Relaxed point defects in PdSe2Na2 (Immm)

Each is one defect in a periodic cell, named by the atoms that it adds and removes. Nearby atoms may have rearranged, and its site needn't be the most stable one. Unless it was free, the lattice is the bulk crystal's, which may come from another functional.

One interstitial H atom (HNa20Pd10Se20, charge +1), loosely relaxed in r2SCAN+rVV10:
51
Lattice="4.2875 3.484 9.1321 -8.575 0 7.3057 -4.2875 -10.452 1.8264" pbc="T T T"
Se -4.314 -8.78 3.645
H -5.777 -8.395 3.634
Se -4.29 -5.209 3.632
Pd -0.02 -0.005 3.637
Na -1.747 -3.535 3.658
Se -4.324 -1.866 3.658
Se 0.015 -1.653 5.426
Na -2.523 -6.846 5.55
Pd -4.294 -3.531 5.474
Na -6.018 0.015 5.464
Na -2.565 0.027 5.496
Na -6.051 -6.782 5.633
Se -4.301 -8.766 7.274
Pd -8.569 -6.989 7.312
Se -4.264 -5.159 7.344
Na -6.827 -3.502 7.311
Na -1.729 -3.481 7.28
Se -4.272 -1.835 7.276
Pd 0.001 0.007 7.269
Na -2.552 -6.962 9.132
Na -11.1 -6.848 9.059
Se -8.557 -5.299 9.128
Pd -4.269 -3.471 9.142
Se -8.572 -1.699 9.125
Se 0.021 -1.676 9.06
Na -5.956 -0.224 9.112
Na -2.556 0.042 9.11
Na 2.55 -0.017 9.113
Se -0.027 1.65 9.129
Pd 4.273 3.471 9.133
Se -8.646 -8.636 9.161
Na -6.038 -6.983 9.173
Se 0.012 -5.291 9.166
Na -1.754 -3.284 10.796
Pd -0.013 -0.037 10.939
Pd -8.606 -6.946 10.972
Se -4.201 -5.147 10.965
Na -6.794 -3.54 10.977
Se -4.279 -1.793 10.981
Se -4.36 1.827 10.953
Na 1.674 3.209 10.976
Na -6.04 -6.963 12.783
Se -8.548 -5.268 12.813
Pd -4.222 -3.48 12.793
Na -6.027 0.014 12.798
Na -2.557 -0.004 12.765
Pd -8.576 -6.958 14.62
Se -4.209 -5.175 14.591
Na -6.787 -3.529 14.607
Se -4.286 -1.81 14.634
Se -4.284 1.829 14.622

One interstitial H atom (HNa20Pd10Se20, charge -1), loosely relaxed in r2SCAN+rVV10:
51
Lattice="4.2875 3.484 9.1321 -8.575 0 7.3057 -4.2875 -10.452 1.8264" pbc="T T T"
Se -4.294 -8.825 3.538
Pd 0.004 0 3.581
Na -1.836 -3.579 3.653
Se -4.248 -1.873 3.759
Se -4.281 -5.469 4.199
Se 0 -1.658 5.417
Na -5.991 -0.027 5.482
Na -2.549 -0.017 5.471
Na -6.105 -7.126 5.589
Na -2.452 -7.121 5.569
Pd -4.264 -3.515 5.622
Se -4.275 -8.771 7.198
Pd 0.012 0.06 7.243
Na -6.823 -3.43 7.321
Na -1.718 -3.427 7.347
Pd -8.618 -6.991 7.353
Se -4.258 -1.749 7.378
Se -4.285 -5.102 7.511
Se 0.013 1.973 8.808
Na -2.478 -6.856 9.096
Na -6.07 -6.849 9.113
Se -8.627 -5.28 9.14
Se -8.573 -1.736 9.101
Se 0.012 -1.588 9.098
Na -6.016 -0.017 9.128
Na -2.488 0.092 9.113
Na 2.532 0.113 9.082
Se -8.595 -8.649 9.18
Na -11.147 -6.941 9.162
Se 0.04 -5.281 9.154
Pd -4.27 -3.385 9.249
Pd 0.05 0.297 10.752
Se -4.214 1.842 10.948
Pd -8.568 -6.931 10.975
Na -6.829 -3.437 10.991
Na -1.719 -3.409 11.012
Se -4.276 -5.059 11.072
Se -4.233 -1.678 11.075
H 0.081 -0.967 11.768
Na -2.557 -7.065 12.743
Na -5.978 -7.007 12.771
Se -8.547 -5.235 12.798
Na -2.393 -0.096 12.811
Na -6.01 -0.014 12.806
Pd -4.288 -3.395 12.861
Se -4.223 1.77 14.496
Pd -8.511 -6.929 14.593
Se -4.324 -5.164 14.606
Na -6.847 -3.421 14.634
Se -4.301 -1.774 14.753
Pd -4.261 3.413 16.39

One interstitial H atom (HNa20Pd10Se20, atomic moments summing to 0.7 μB), relaxed in r2SCAN+rVV10:
51
Lattice="4.2875 3.484 9.1321 -8.575 0 7.3057 -4.2875 -10.452 1.8264" pbc="T T T"
Se -4.275 -8.786 3.594
Pd 0.016 0.015 3.617
Na -1.754 -3.456 3.678
Se -4.259 -1.787 3.753
Se -4.282 -5.354 4.09
Se 0.015 -1.635 5.454
Na -6.003 0.016 5.496
Na -2.541 0.019 5.482
Na -6.104 -7.109 5.568
Na -2.451 -7.103 5.556
Pd -4.273 -3.454 5.577
Se -4.27 -8.749 7.247
Pd -8.595 -6.966 7.337
Na -6.825 -3.459 7.349
Na -1.716 -3.437 7.331
Pd -8.552 -0.02 7.285
Pd 0.021 0.069 7.27
Se -4.284 -5.124 7.409
Se -4.259 -1.761 7.371
Se 0.023 1.868 8.958
Na -11.095 -7.022 9.113
Na -6.062 -6.885 9.134
Na -2.495 -6.899 9.11
Se -8.563 -1.694 9.112
Se 0.016 -1.589 9.116
Na -6.008 -0.007 9.134
Na -2.509 0.059 9.121
Na 2.555 0.062 9.097
Se -8.564 -8.639 9.161
Se -8.624 -5.279 9.154
Se 0.021 -5.26 9.152
Pd -4.268 -3.426 9.203
Pd 0.025 0.233 10.836
Pd -8.566 -6.94 10.975
Se -4.288 -5.104 11.018
Na -1.751 -3.514 10.961
Na -6.818 -3.436 10.98
Se -4.218 -1.73 11.019
Se -4.217 1.838 10.967
H -0.014 -1.254 11.721
Na -2.537 -7.003 12.783
Na -6.009 -6.941 12.784
Se -8.565 -5.242 12.792
Pd -4.281 -3.422 12.826
Na -5.997 -0.003 12.79
Na -2.481 0.019 12.829
Pd -8.526 -6.923 14.607
Se -4.317 -5.144 14.603
Na -6.834 -3.439 14.616
Se -4.247 1.811 14.552
Se -4.283 -1.779 14.693
